Relaxed structures: Sr0.5Pb0.5GeO3/NaTa0.5Nb0.5O3 on Sr0.5Pb0.5GeO3(001)

Each layer is strained to the substrate's lattice, and an alloy is one ordered cell. In a superlattice, the layers' middles were held while the interfaces relaxed.

Bulk NaTa0.5Nb0.5O3, strained in its (001) plane, started from a⁻a⁻c⁺ tilts (NaTa0.5Nb0.5O3), relaxed in r2SCAN:
{"group": "P2_1/c", "cell": {"a": 5.404, "b": 5.404, "c": 9.515, "beta": 124.6}, "sites": [["Na", "4e", 0.2503, 0.5265, 0.75], ["Nb", "2c", 0, 0, 0.5], ["O", "4e", 0.1657, 0.6984, 0.4677], ["O", "4e", 0.2699, 0.1983, 0.4677], ["O", "4e", 0.3133, 0.516, 0.2503], ["Ta", "2b", 0.5, 0, 0]]}

Bulk NaTa0.5Nb0.5O3, strained in its (001) plane, started from a⁻a⁻c⁻ tilts (NaTa0.5Nb0.5O3), relaxed in r2SCAN:
{"group": "P-1", "cell": {"a": 5.404, "b": 5.404, "c": 5.478, "alpha": 119.07, "beta": 119.54, "gamma": 90.0}, "sites": [["Na", "2i", 0.2407, 0.7497, 0.5001], ["Nb", "1e", 0.5, 0.5, 0], ["O", "2i", 0.2091, 0.2504, 0.4993], ["O", "2i", 0.2121, 0.7119, 0.0385], ["O", "2i", 0.3258, 0.2113, 0.0373], ["Ta", "1a", 0, 0, 0]]}

A superlattice of the two layers (13 Ge, 11 Na, 5 Nb, 72 O, 6 Pb, 7 Sr and 6 Ta atoms), relaxed in r2SCAN:
120
Lattice="5.404 0 0 0 5.404 0 -0.0018 0 46.3984" pbc="T T T"
Ta 0.004 0.004 0.097
O 3.955 1.334 0.124
Ge 2.684 2.707 0.094
O 4.055 3.987 0.14
Na 0.028 2.671 1.885
O 2.467 2.729 1.949
Na 2.673 5.363 1.896
O 0.244 0.047 1.987
O 3.737 1.008 3.726
O 4.377 3.716 3.713
Ta 2.728 2.735 3.883
Nb 5.378 0.035 3.975
O 1.625 4.303 4.146
O 1.072 1.596 4.155
Na 2.687 0.156 5.864
O 3.024 2.612 5.874
Na 0.006 2.849 5.865
O 5.054 5.301 5.895
O 1.069 1.63 7.579
O 1.632 4.332 7.58
Ta -0.001 0 7.832
Nb 2.701 2.702 7.832
O 3.771 1.072 8.085
O 4.334 3.774 8.085
O 0.339 0.086 9.788
Na 0.001 2.559 9.791
O 2.361 2.788 9.793
Na 2.699 5.261 9.79
O 3.77 1.072 11.496
O 4.333 3.774 11.496
Nb -0.001 0 11.748
Ta 2.701 2.702 11.748
O 1.069 1.63 12.001
O 1.632 4.332 12.001
Na 2.703 0.143 13.707
O 3.041 2.616 13.704
Na 5.401 2.845 13.706
O 5.063 5.318 13.709
O 1.058 1.626 15.421
O 1.62 4.319 15.453
Ta 5.393 0.032 15.656
Nb 2.725 2.72 15.659
O 3.733 1.035 15.871
O 4.344 3.75 15.907
O 0.251 0.116 17.626
Na 0.027 2.599 17.642
O 2.425 2.726 17.631
Na 2.679 5.302 17.623
O 4.333 3.782 19.413
O 3.734 1.052 19.471
Ta 2.67 2.684 19.594
Nb 0.006 5.383 19.593
O 1.682 4.396 19.66
O 1.024 1.683 19.787
O 2.842 2.729 21.561
O 5.307 5.339 21.562
Sr 2.706 0.014 21.713
Na 5.382 2.703 21.804
O 1.371 1.33 23.381
O 1.351 4.05 23.413
O 4.052 1.347 23.491
Ge 2.708 2.708 23.465
O 4.014 4.092 23.534
Ge 5.399 5.4 23.469
Pb 5.401 2.701 25.345
O 0.058 0.015 25.373
Sr 2.7 0.003 25.387
O 2.654 2.683 25.373
Ge 0.004 0.001 27.282
O 1.367 1.335 27.315
O 4.031 1.329 27.268
Ge 2.697 2.701 27.281
O 1.374 4.076 27.3
O 4.036 4.07 27.254
Sr 2.703 0 29.191
O 2.717 2.707 29.193
Pb 5.401 2.702 29.181
O 5.387 5.4 29.193
Ge 5.402 0 31.1
O 1.368 1.332 31.1
O 4.033 1.333 31.101
Ge 2.7 2.702 31.1
O 1.368 4.071 31.1
O 4.032 4.072 31.101
O -0.001 0 33.013
Sr 2.7 0 33.013
O 2.699 2.702 33.013
Pb 5.402 2.702 33.013
Ge -0.002 0 34.925
O 1.368 1.332 34.925
O 4.033 1.333 34.924
Ge 2.7 2.702 34.925
O 1.368 4.071 34.925
O 4.032 4.072 34.924
Sr 2.7 0 36.837
O 5.401 0 36.837
Pb -0.002 2.702 36.837
O 2.701 2.702 36.837
Ge 0.002 0.003 38.736
O 1.366 1.337 38.728
Ge 2.696 2.705 38.743
O 1.368 4.076 38.73
O 4.031 1.334 38.759
O 4.033 4.075 38.76
O 0.042 0.009 40.643
Sr 2.698 0.007 40.643
Pb -0.002 2.707 40.63
O 2.661 2.706 40.65
Ge 5.393 0.007 42.537
O 4.042 1.348 42.511
O 4.027 4.088 42.506
O 1.37 1.336 42.605
Ge 2.709 2.712 42.57
O 1.359 4.075 42.6
Sr 2.696 0.015 44.447
O 5.314 0.008 44.428
Pb 5.401 2.709 44.403
O 2.801 2.716 44.46
O 1.34 1.431 46.295
O 1.436 4.087 46.309
